Relaxed surfaces of FeNi2Te (Cmcm)

Miller indices refer to the conventional cell with roughly a = 3.8 Å, b = 33.5 Å, c = 3.8 Å. A slab's termination, or an adsorbate's site, needn't be the most stable one. Unless it was free, the lattice is the bulk crystal's, which may come from another functional.

A (010) slab (4 Fe, 8 Ni and 4 Te atoms, net moment 15 μB), relaxed in r2SCAN with the first 5 atoms held:
16
Lattice="3.7929 0 0 0 3.7763 0 0 0 28.7011" pbc="T T F"
Fe 1.896 0.944 12.133
Fe 0 2.832 12.114
Ni 0 0.944 13.72
Ni 1.896 2.832 13.727
Te 0 2.832 15.416
Te 0 0.944 7.154
Ni 1.896 0.944 8.851
Ni 0 2.832 8.858
Fe 0 0.944 10.433
Fe 1.896 2.832 10.429
Te 1.896 0.944 18.019
Ni 0 2.832 17.954
Ni 0 0.944 19.756
Ni 1.896 2.832 19.751
Ni 1.896 0.944 21.344
Te 0 2.832 21.638

A (151) slab (20 Fe, 40 Ni and 20 Te atoms, net moment 69.7 μB), relaxed in r2SCAN:
80
Lattice="5.3522 0 0 1.3673 18.2546 0 0 0 26.0953" pbc="T T F"
Te 2.01 11.321 7.176
Fe 0.668 0.335 7.477
Fe 3.346 0.485 7.485
Te 4.678 4.84 7.612
Ni 4.686 11.759 7.685
Te 4.699 14.437 8.023
Ni 3.415 16.695 7.977
Ni 6.006 16.695 7.984
Ni 3.434 9.486 8.095
Ni 5.934 9.486 8.094
Ni 0.578 2.868 8.52
Ni 3.438 2.868 8.532
Te 2.006 7.465 8.514
Ni 4.68 7.218 8.694
Fe 1.994 1.035 9.352
Fe 4.694 1.022 9.37
Te 4.685 10.663 9.923
Ni 2.007 10.761 9.851
Fe 2.035 17.178 9.862
Fe 4.702 17.249 9.908
Ni 3.394 15.167 10.147
Ni 6.004 15.168 10.147
Te 2 4.036 10.192
Ni 0.678 8.556 10.529
Ni 3.334 8.557 10.528
Te 2.019 13.123 10.641
Ni 2.005 6.45 10.986
Ni 0.668 2.092 11.118
Ni 3.33 2.076 11.113
Te 4.681 6.476 11.163
Fe 1.988 0.101 11.802
Fe 4.679 0.079 11.792
Fe 4.696 16.148 12.089
Fe 2.02 16.166 12.086
Te 2.008 9.743 12.37
Ni 4.682 9.733 12.405
Ni 3.356 14.099 12.523
Ni 6.034 14.101 12.524
Te 4.664 3.214 12.877
Ni 0.686 7.657 13.046
Ni 3.322 7.655 13.049
Te 4.697 12.098 13.218
Ni 0.653 1.213 13.572
Ni 3.326 1.211 13.572
Te 2 5.569 13.726
Ni 4.678 5.579 13.69
Fe 3.355 17.401 14.01
Fe 6.032 17.419 14.006
Fe 2.021 15.211 14.294
Fe 4.681 15.233 14.304
Te 4.68 8.836 14.932
Ni 3.34 13.221 14.977
Ni 6.031 13.236 14.982
Ni 2.003 8.862 15.109
Te 1.99 2.19 15.454
Ni 0.674 6.755 15.567
Ni 3.33 6.756 15.566
Ni 0.615 0.145 15.949
Ni 3.357 0.144 15.949
Te 2.009 11.276 15.903
Ni 2.001 4.551 16.245
Te 4.676 4.649 16.172
Fe 6.025 16.318 16.188
Fe 3.341 16.389 16.234
Fe 2.014 14.278 16.743
Fe 4.667 14.291 16.725
Ni 4.681 8.094 17.401
Te 2.002 7.847 17.581
Ni 3.43 12.444 17.575
Ni 5.922 12.444 17.563
Ni 0.575 5.826 18
Ni 3.426 5.826 18.001
Te 4.661 0.875 18.073
Ni 1.96 16.871 18.119
Ni 4.722 16.872 18.111
Ni 4.675 3.553 18.41
Te 4.683 10.473 18.483
Fe 6.014 14.827 18.611
Fe 3.34 14.977 18.618
Te 1.999 3.991 18.919

A (110) slab (12 Fe, 24 Ni and 12 Te atoms, net moment 44.3 μB), relaxed in r2SCAN with the first 18 atoms held:
48
Lattice="3.7763 0 0 0 17.0899 0 0 0 25.3677" pbc="T T F"
Ni 0.944 8.437 10.699
Ni 2.832 10.235 10.899
Te 2.832 12.762 11.182
Ni 0.944 14.447 11.37
Fe 2.832 16.044 11.548
Fe 0.944 0.625 11.735
Ni 2.832 2.222 11.913
Te 0.944 3.907 12.101
Ni 0.944 6.434 12.383
Ni 2.832 8.232 12.584
Te 0.944 9.954 12.776
Ni 2.832 14.23 13.254
Fe 0.944 15.814 13.431
Fe 2.832 0.434 13.622
Ni 0.944 2.018 13.798
Te 2.832 6.295 14.276
Ni 0.944 8.016 14.468
Ni 2.832 9.814 14.669
Te 2.832 13.555 7.08
Ni 0.944 15.057 7.724
Fe 2.832 16.54 7.839
Fe 0.944 1.107 7.958
Te 0.944 4.229 8.013
Ni 2.832 2.607 8.27
Te 0.944 10.11 8.675
Ni 0.944 6.642 8.909
Ni 2.832 11.799 8.883
Ni 2.832 8.529 9.025
Ni 2.832 14.667 9.489
Fe 0.944 16.277 9.692
Fe 2.832 0.872 9.864
Ni 0.944 2.434 10.034
Te 2.832 6.579 10.523
Te 2.832 12.379 15.072
Ni 0.944 14.049 15.121
Fe 2.832 15.661 15.274
Fe 0.944 0.175 15.462
Ni 2.832 1.749 15.683
Te 0.944 3.385 16.04
Ni 0.944 5.91 16.066
Ni 2.832 7.831 16.307
Te 0.944 9.58 16.523
Ni 2.832 14.114 16.948
Fe 0.944 15.46 17.197
Fe 2.832 16.991 17.396
Ni 0.944 1.266 17.462
Ni 0.944 7.54 17.891
Te 2.832 6.07 18.213

A (131) slab (20 Fe, 40 Ni and 20 Te atoms, net moment 72.7 μB), relaxed in r2SCAN:
80
Lattice="5.3522 0 0 -1.3205 17.4523 0 0 0 27.1084" pbc="T T F"
Te -0.644 11.713 7.196
Ni 3.446 16.855 7.429
Ni 0.551 16.741 7.461
Te 2.023 4.295 7.689
Ni 2.041 12.133 7.727
Fe 1.847 1.753 7.812
Te 2.062 14.721 7.766
Fe 4.714 1.872 7.929
Ni 0.738 10.047 8.408
Ni 3.325 10.047 8.412
Te 4.703 8.017 8.995
Fe 3.315 0.282 9.134
Fe 0.635 0.244 9.213
Ni 2.027 8.204 9.322
Ni 3.324 3.134 9.523
Ni 0.681 3.167 9.553
Ni 0.716 15.743 9.801
Ni 3.327 15.737 9.798
Ni -0.645 11.415 10.052
Te 2.025 11.355 10.127
Te -0.647 13.812 10.587
Fe 1.996 1.591 10.783
Fe 4.664 1.567 10.793
Te 4.661 4.76 10.983
Ni 0.63 9.368 10.981
Ni 3.409 9.373 10.985
Ni 4.687 7.27 11.538
Fe -0.652 16.967 11.596
Fe 2.023 16.956 11.566
Te 2.009 7.36 11.784
Ni 0.649 2.993 12.236
Ni 3.345 2.99 12.239
Ni 0.692 15.013 12.319
Ni 3.363 15.014 12.316
Te -0.653 10.736 12.716
Ni 2.02 10.709 12.722
Fe 2.004 1.044 13.193
Fe 4.68 1.07 13.199
Te 2.033 13.124 13.261
Ni 3.362 8.724 13.549
Ni 0.67 8.729 13.559
Te 1.999 4.329 13.847
Fe -0.649 16.383 13.91
Fe 2.028 16.408 13.915
Ni 2.012 6.744 14.386
Te 4.685 6.717 14.393
Ni 0.669 2.438 14.792
Ni 3.34 2.44 14.789
Ni 0.687 14.462 14.87
Ni 3.382 14.459 14.872
Te 2.023 10.093 15.324
Fe 2.009 0.496 15.542
Fe 4.684 0.485 15.513
Ni -0.655 10.182 15.57
Ni 0.623 8.08 16.124
Ni 3.401 8.084 16.127
Te -0.629 12.692 16.125
Fe -0.632 15.885 16.315
Fe 2.035 15.861 16.326
Te 4.679 3.641 16.521
Te 2.006 6.097 16.981
Ni 4.677 6.037 17.057
Ni 0.704 1.716 17.31
Ni 3.316 1.709 17.307
Ni 0.708 14.318 17.586
Ni 3.351 14.285 17.555
Ni 2.005 9.249 17.786
Fe 3.396 17.208 17.895
Fe 0.717 17.171 17.974
Te -0.671 9.436 18.114
Ni 0.707 7.406 18.697
Ni 3.294 7.405 18.7
Fe -0.682 15.58 19.179
Te 1.969 2.731 19.342
Fe 2.185 15.699 19.297
Ni 1.991 5.319 19.381
Te 2.009 13.158 19.419
Ni 3.48 0.712 19.647
Ni 0.586 0.597 19.68
Te 4.676 5.739 19.912

A (171) slab (20 Fe, 40 Ni and 20 Te atoms, net moment 75.8 μB), relaxed in r2SCAN with the first 32 atoms held:
80
Lattice="5.3522 0 0 -1.2971 19.3958 0 0 0 25.7383" pbc="T T F"
Te 2.045 15.445 10.736
Te 4.698 5.243 11.222
Ni 0.678 3.112 11.575
Ni 3.354 3.118 11.578
Te 2.033 11.863 11.817
Ni -0.643 11.926 11.851
Fe 2.01 1.059 11.971
Fe 4.686 1.077 11.98
Ni 0.69 9.696 12.149
Ni 3.366 9.7 12.152
Fe -0.631 18.319 12.321
Fe 2.045 18.337 12.331
Te 2.022 7.533 12.485
Ni 4.698 7.47 12.45
Ni 0.701 16.278 12.723
Ni 3.377 16.283 12.726
Te -0.643 14.153 13.079
Te 2.01 3.951 13.565
Ni 0.666 1.826 13.922
Ni 3.342 1.82 13.918
Te -0.654 10.571 14.16
Ni 2.022 10.633 14.194
Fe 0.701 19.18 14.324
Fe 3.377 19.163 14.314
Ni 0.678 8.408 14.495
Ni 3.354 8.403 14.493
Fe -0.643 17.044 14.674
Fe 2.033 17.027 14.664
Ni 2.01 6.178 14.794
Te 4.686 6.24 14.828
Ni 0.69 14.991 15.07
Ni 3.366 14.985 15.067
Te 2.044 14.24 6.891
Ni -0.637 14.462 7.446
Fe 3.353 1.545 7.53
Fe 4.692 3.611 7.51
Fe 2.033 3.656 7.465
Fe 0.692 1.582 7.559
Te 2.033 10.173 7.618
Ni 0.662 12.285 7.563
Ni 3.418 12.28 7.56
Ni -0.637 10.274 7.974
Ni 0.707 19.043 8.129
Ni 3.413 19.054 8.138
Te -0.627 16.893 8.192
Te 2.014 6.414 8.447
Ni 0.711 4.421 9.331
Ni 3.324 4.431 9.338
Te -0.638 13.118 9.541
Ni 2.042 13.293 9.459
Fe 2.021 2.347 9.624
Fe 4.682 2.313 9.625
Ni 2.023 8.695 9.84
Ni 3.318 10.95 9.849
Ni 0.743 10.952 9.856
Fe 0.679 0.249 10.021
Fe 3.345 0.2 9.977
Te 4.7 8.767 10.103
Ni 0.692 17.573 10.371
Ni 3.404 17.581 10.377
Te 2.028 12.845 15.39
Te 4.679 2.475 16.067
Ni 0.682 0.303 16.257
Ni 3.309 0.311 16.253
Ni 4.694 9.437 16.486
Te 2.02 9.215 16.598
Fe 3.361 17.677 16.64
Fe 0.699 17.623 16.652
Ni 0.598 7.158 16.776
Ni 3.43 7.156 16.779
Ni 4.691 4.906 16.902
Fe -0.653 15.626 17.118
Fe 2.037 15.57 17.113
Ni 0.59 13.58 17.218
Ni 3.475 13.566 17.215
Te 2.011 5.21 17.391
Te -0.633 11.549 17.97
Te 2.006 0.201 18.575
Ni -0.762 17.506 18.585
Ni 2.128 17.459 18.588

A (111) slab (16 Fe, 32 Ni and 16 Te atoms, net moment 59.6 μB), relaxed in r2SCAN:
64
Lattice="5.3522 0 0 1.3439 17.037 0 0 0 24.6588" pbc="T T F"
Te 2.009 13.474 6.91
Te 4.676 10.458 6.989
Fe 1.883 16.152 7.307
Fe 4.721 16.25 7.416
Ni 0.627 1.525 7.505
Ni 3.572 1.609 7.558
Ni 1.952 11.013 7.583
Te 2.023 3.431 8.322
Ni 3.318 9.124 8.559
Ni 6.002 9.099 8.563
Ni 3.358 14.694 8.662
Ni 6.04 14.643 8.752
Fe 2.031 0.356 9.02
Fe 4.747 0.303 9.091
Te 4.658 7.071 9.195
Ni 1.992 7.302 9.493
Ni 3.355 2.127 10.149
Te 1.981 10.578 10.119
Ni 0.686 2.155 10.168
Ni 4.662 10.571 10.172
Te 4.616 13.045 10.151
Fe 2.05 15.722 10.401
Fe 4.688 15.813 10.413
Ni 3.35 8.608 11.091
Ni 5.986 8.609 11.092
Te 4.683 3.941 11.409
Fe 1.998 0.595 11.566
Fe 4.677 0.553 11.597
Ni 4.675 6.526 11.752
Te 2 6.529 11.932
Ni 3.356 14.355 11.932
Ni 6.012 14.371 11.887
Ni 3.317 2.262 12.727
Te 4.673 10.088 12.727
Ni 0.661 2.246 12.772
Ni 1.998 10.09 12.907
Fe 4.674 16.021 13.092
Fe 1.996 16.063 13.062
Te 1.99 12.676 13.25
Ni 0.686 8.007 13.567
Ni 3.323 8.008 13.568
Fe 1.985 0.804 14.246
Fe 4.623 0.895 14.258
Te 2.057 3.571 14.508
Ni 2.01 6.046 14.487
Te 4.692 6.039 14.54
Ni 3.318 14.49 14.51
Ni 5.987 14.462 14.491
Ni 4.68 9.315 15.166
Te 2.015 9.546 15.464
Fe 1.926 16.314 15.567
Fe 4.641 16.26 15.639
Ni 0.633 1.974 15.906
Ni 3.315 1.922 15.996
Ni 0.671 7.517 16.096
Ni 3.355 7.493 16.1
Te 4.649 13.186 16.337
Ni 4.721 5.604 17.076
Ni 3.101 15.007 17.1
Fe 1.952 0.367 17.243
Ni 6.046 15.091 17.153
Fe 4.79 0.465 17.352
Te 4.664 3.142 17.749
Te 1.997 6.159 17.67

A (021) slab (12 Fe, 24 Ni and 12 Te atoms, net moment 45 μB), relaxed in r2SCAN with the first 16 atoms held:
48
Lattice="3.7929 0 0 -1.8964 17.3991 0 0 0 24.5381" pbc="T T F"
Ni 1.896 1.774 10.816
Te 1.896 9.778 10.971
Fe 0 0.225 11.161
Ni 0 8.082 11.348
Fe 0 15.964 11.53
Ni 1.896 6.322 11.739
Ni 1.896 14.389 11.88
Te 0 12.74 12.247
Te 1.896 3.839 12.291
Ni 0 2.191 12.658
Ni 0 10.258 12.799
Fe 1.896 0.616 13.008
Ni 1.896 8.497 13.19
Fe 1.896 16.354 13.377
Te 0 6.801 13.567
Ni 0 14.805 13.722
Te 1.896 8.55 7.204
Ni 1.896 0.624 7.289
Fe 1.896 16.671 7.595
Fe 0 15.074 7.815
Ni 0 7.213 7.959
Te 0 12.02 8.23
Ni 1.896 13.632 8.296
Te 1.896 2.952 8.363
Ni 1.896 5.522 8.363
Ni 0 1.358 8.986
Ni 0 9.546 9.031
Fe 0 17.135 9.379
Ni 1.896 7.706 9.599
Fe 1.896 15.495 9.728
Te 0 5.841 9.984
Ni 0 13.981 10.033
Ni 1.896 2.599 14.505
Te 1.896 10.739 14.554
Fe 0 1.085 14.81
Ni 0 8.873 14.94
Fe 0 16.844 15.159
Ni 1.896 7.034 15.507
Ni 1.896 15.222 15.552
Ni 0 2.948 16.243
Ni 0 11.058 16.175
Te 0 13.628 16.175
Te 1.896 4.559 16.309
Ni 1.896 9.367 16.579
Fe 1.896 1.506 16.723
Fe 1.896 17.308 16.943
Ni 0 15.956 17.249
Te 0 8.029 17.334

A (001) slab (12 Fe, 24 Ni and 12 Te atoms, net moment 44 μB), relaxed in r2SCAN with the first 16 atoms held:
48
Lattice="3.7929 0 0 -1.8964 16.9844 0 0 0 23.7008" pbc="T T F"
Fe 1.896 0.841 10.906
Ni 0 2.454 10.906
Te 1.896 4.143 10.906
Ni 1.896 6.686 10.906
Ni 0 8.49 10.906
Te 1.896 10.227 10.906
Ni 0 14.537 10.906
Fe 1.896 16.124 10.906
Fe 0 0.861 12.794
Ni 1.896 2.447 12.794
Te 0 6.757 12.794
Ni 1.896 8.495 12.794
Ni 0 10.298 12.794
Te 0 12.842 12.794
Ni 1.896 14.53 12.794
Fe 0 16.144 12.794
Te 1.896 4.031 6.807
Te 1.896 9.772 6.939
Fe 1.896 0.935 7.094
Ni 0 14.909 7.21
Fe 1.896 16.3 7.2
Ni 0 2.461 7.257
Ni 0 8.295 7.385
Ni 1.896 6.53 7.463
Te 0 12.896 8.786
Ni 0 10.337 8.921
Fe 0 0.918 9.039
Ni 1.896 2.463 9.016
Ni 1.896 14.571 9.019
Te 0 6.558 9.097
Ni 1.896 8.468 9.114
Fe 0 16.233 9.053
Fe 1.896 0.751 14.648
Ni 0 8.517 14.586
Te 1.896 10.426 14.604
Ni 0 2.414 14.682
Ni 0 14.522 14.684
Fe 1.896 16.067 14.662
Ni 1.896 6.647 14.78
Te 1.896 4.089 14.915
Ni 0 10.455 16.238
Ni 1.896 8.689 16.316
Ni 1.896 14.523 16.444
Fe 0 0.685 16.501
Ni 1.896 2.076 16.49
Fe 0 16.049 16.607
Te 0 7.212 16.762
Te 0 12.953 16.893

A (130) slab (12 Fe, 24 Ni and 12 Te atoms, net moment 44.1 μB), relaxed in r2SCAN with the first 19 atoms held:
48
Lattice="3.7763 0 0 0 17.9119 0 0 0 26.1543" pbc="T T F"
Fe 2.832 2.021 11.325
Ni 0.944 8.147 11.377
Te 2.832 14.586 11.534
Ni 0.944 3.532 11.831
Ni 2.832 9.862 11.952
Ni 0.944 16.194 12.073
Te 0.944 11.505 12.502
Fe 2.832 17.717 12.583
Fe 0.944 1.4 13.117
Te 2.832 7.612 13.198
Ni 2.832 2.923 13.628
Ni 0.944 9.255 13.749
Ni 2.832 15.585 13.869
Te 0.944 4.531 14.166
Ni 2.832 10.97 14.323
Fe 0.944 17.096 14.375
Fe 2.832 0.816 14.922
Ni 0.944 6.942 14.974
Te 2.832 13.381 15.131
Te 2.832 16.19 7.738
Te 0.944 12.699 7.929
Ni 0.944 17.547 8.644
Ni 2.832 11.44 8.847
Ni 2.832 13.967 9.041
Fe 2.832 1.06 9.05
Fe 0.944 2.657 9.51
Te 2.832 9.005 9.542
Ni 2.832 4.055 10.136
Ni 0.944 10.6 10.14
Te 0.944 5.675 10.283
Ni 2.832 16.793 10.282
Fe 0.944 0.418 10.817
Ni 2.832 12.211 11.006
Ni 0.944 2.279 15.444
Ni 2.832 8.689 15.545
Ni 0.944 14.988 15.613
Te 0.944 10.277 16.141
Fe 2.832 16.546 16.141
Fe 0.944 0.133 16.684
Te 2.832 6.533 16.977
Ni 2.832 1.582 17.241
Ni 0.944 8.044 17.177
Ni 2.832 14.625 17.376
Fe 0.944 15.878 17.935
Te 0.944 3.1 17.982
Ni 0.944 5.538 18.045
Fe 2.832 17.305 18.53
Ni 0.944 0.711 18.885

A (041) slab (16 Fe, 32 Ni and 16 Te atoms, net moment 60.2 μB), relaxed in r2SCAN with the first 32 atoms held:
64
Lattice="3.7929 0 0 -1.8964 18.5879 0 0 0 29.7615" pbc="T T F"
Te 1.896 1.868 11.617
Ni 1.896 6.611 11.574
Fe 0 15.135 11.917
Ni 0 0.324 12.303
Te 0 5.024 12.28
Te 1.896 8.961 12.595
Ni 1.896 13.661 12.572
Fe 0 17.438 12.959
Ni 0 7.374 13.301
Te 0 12.117 13.258
Fe 1.896 15.884 13.65
Ni 1.896 1.086 14.031
Ni 1.896 5.726 14.034
Ni 0 9.793 14.292
Ni 0 14.434 14.295
Fe 1.896 18.223 14.676
Ni 1.896 8.145 15.024
Te 1.896 3.402 15.067
Fe 0 16.669 15.367
Te 0 6.558 15.73
Ni 0 1.859 15.754
Te 1.896 10.496 16.046
Ni 1.896 15.195 16.023
Fe 1.896 0.385 16.409
Te 0 13.652 16.709
Ni 0 8.908 16.752
Fe 1.896 17.418 17.1
Ni 1.896 2.62 17.482
Ni 1.896 7.26 17.485
Ni 0 11.328 17.742
Ni 0 15.968 17.745
Fe 0 1.17 18.126
Ni 0 16.084 7.31
Fe 1.896 14.829 7.818
Te 0 18.517 7.955
Fe 0 13.44 8.474
Ni 1.896 17.125 8.858
Te 1.896 7.078 9.073
Ni 1.896 12.183 9.209
Te 0 10.611 9.497
Fe 0 15.741 9.554
Ni 0 5.845 9.988
Fe 1.896 14.302 10.238
Ni 0 18.048 10.551
Ni 1.896 4.261 10.821
Ni 0 8.331 10.753
Ni 0 12.88 10.866
Fe 1.896 16.677 11.234
Ni 1.896 9.677 18.446
Te 1.896 4.893 18.808
Fe 0 18.257 18.769
Ni 0 3.309 19.114
Te 0 8.146 19.353
Te 1.896 12.209 19.373
Ni 1.896 16.796 19.466
Fe 1.896 2.007 19.878
Ni 0 10.602 20.08
Te 0 15.382 20.407
Fe 0 0.525 20.467
Ni 1.896 9.257 20.918
Ni 0 12.929 20.939
Ni 0 17.86 21.008
Ni 1.896 11.568 21.764
Te 0 10.193 22.6

A (061) slab (16 Fe, 32 Ni and 16 Te atoms, net moment 59.8 μB), relaxed in r2SCAN with the first 26 atoms held:
64
Lattice="3.7929 0 0 -1.8964 20.416 0 0 0 27.9717" pbc="T T F"
Ni 0 11.57 11.417
Ni 0 4.443 11.631
Ni 1.896 17.743 11.839
Fe 0 13.954 12.096
Ni 0 6.996 12.198
Ni 1.896 2.943 12.632
Fe 0 16.401 12.734
Ni 1.896 12.612 12.991
Ni 1.896 5.495 13.199
Ni 0 18.785 13.413
Fe 1.896 14.985 13.678
Te 1.896 7.984 13.809
Te 0 11.207 13.929
Te 1.896 0.827 14.043
Te 0 4.05 14.163
Fe 1.896 17.465 14.294
Ni 0 13.665 14.559
Ni 0 6.539 14.773
Ni 1.896 19.838 14.98
Fe 0 16.05 15.238
Ni 0 9.091 15.34
Ni 1.896 5.038 15.773
Fe 0 18.496 15.876
Ni 1.896 14.707 16.133
Ni 1.896 7.591 16.341
Ni 1.896 0.464 16.555
Ni 0 14.014 7.374
Te 1.896 3.27 7.639
Te 0 16.512 7.582
Fe 1.896 12.876 8.087
Ni 0 2.069 8.7
Ni 1.896 15.309 8.725
Fe 0 11.65 8.978
Ni 0 4.488 9.134
Fe 0 14.084 9.649
Ni 1.896 0.875 9.744
Ni 1.896 10.566 9.927
Ni 1.896 3.296 10.193
Ni 0 16.5 10.233
Te 1.896 5.827 10.505
Te 0 9.08 10.502
Fe 1.896 12.83 10.575
Te 0 19.019 10.751
Te 0 1.825 11.168
Fe 1.896 15.325 11.16
Te 1.896 10.209 16.804
Fe 1.896 17.125 16.812
Te 0 13.432 17.221
Fe 1.896 19.62 17.396
Te 1.896 2.954 17.47
Te 0 6.207 17.467
Ni 0 15.95 17.739
Ni 0 8.738 17.779
Ni 0 1.468 18.045
Ni 0 11.159 18.228
Fe 0 18.366 18.323
Ni 1.896 7.546 18.838
Fe 1.896 0.384 18.993
Ni 1.896 17.142 19.247
Ni 1.896 9.965 19.271
Fe 1.896 19.574 19.885
Te 0 8.764 20.333
Te 0 15.938 20.39
Ni 0 18.436 20.598

A (171) slab (20 Fe, 40 Ni and 20 Te atoms, net moment 75.9 μB), relaxed in r2SCAN with the first 26 atoms held:
80
Lattice="5.3522 0 0 -1.2971 19.3958 0 0 0 25.4908" pbc="T T F"
Ni -0.631 10.055 10.702
Te 2.045 10.117 10.736
Ni 0.725 18.862 10.975
Ni 3.401 18.868 10.978
Te -0.619 16.737 11.331
Te 2.033 6.535 11.817
Ni 0.69 4.41 12.173
Ni 3.366 4.405 12.17
Te -0.631 13.156 12.411
Ni 2.045 13.218 12.446
Fe 2.022 2.369 12.575
Fe 4.698 2.352 12.566
Ni 0.701 10.992 12.747
Ni 3.377 10.988 12.744
Fe 0.678 0.233 12.925
Fe 3.354 0.216 12.916
Ni 2.033 8.763 13.045
Te 4.71 8.825 13.079
Ni 0.713 17.576 13.321
Ni 3.389 17.57 13.318
Te 2.045 15.445 13.674
Te 4.698 5.243 14.16
Ni 0.678 3.112 14.513
Ni 3.354 3.118 14.516
Ni -0.643 11.926 14.789
Te 2.033 11.863 14.755
Te 2.041 9.127 6.941
Te -0.621 15.455 7.506
Ni 0.809 7.092 7.698
Ni 3.254 7.083 7.703
Fe 2.019 5.051 7.91
Fe 4.715 5.095 7.886
Ni 2.046 15.76 8.037
Fe 0.683 2.962 8.196
Fe 3.379 3.016 8.236
Ni 0.798 13.52 8.167
Ni 3.304 13.526 8.17
Te -0.629 11.465 8.306
Ni 2.049 11.252 8.42
Ni 2.053 1.022 8.72
Ni 4.682 1.013 8.715
Te 2.059 18.224 8.776
Te 4.707 7.843 9.516
Ni 0.698 5.678 9.846
Ni 3.366 5.657 9.838
Te 2.05 14.454 10.142
Ni -0.624 14.574 10.063
Fe 2.019 3.617 10.221
Fe 4.718 3.646 10.24
Ni 0.696 12.267 10.427
Ni 3.398 12.267 10.428
Fe 0.686 1.488 10.573
Fe 3.366 1.532 10.624
Fe 2.01 1.053 14.867
Fe 4.69 1.096 14.918
Ni 0.681 9.714 15.063
Ni 3.383 9.713 15.064
Te 2.029 7.526 15.349
Fe -0.639 18.335 15.251
Fe 2.059 18.364 15.269
Ni 4.703 7.406 15.428
Ni 3.38 16.302 15.645
Ni 0.713 16.323 15.653
Te -0.628 14.137 15.975
Te 2.02 3.756 16.714
Ni 0.694 1.572 16.776
Ni 3.322 1.563 16.77
Ni 2.03 10.728 17.071
Te -0.645 10.515 17.185
Ni 0.775 8.455 17.32
Ni 3.28 8.46 17.323
Fe 0.7 18.965 17.255
Fe 3.396 19.018 17.295
Ni 2.032 6.221 17.454
Fe -0.636 16.886 17.605
Fe 2.059 16.93 17.581
Ni 0.825 14.898 17.787
Ni 3.27 14.888 17.793
Te 4.7 6.525 17.984
Te 2.037 12.854 18.55
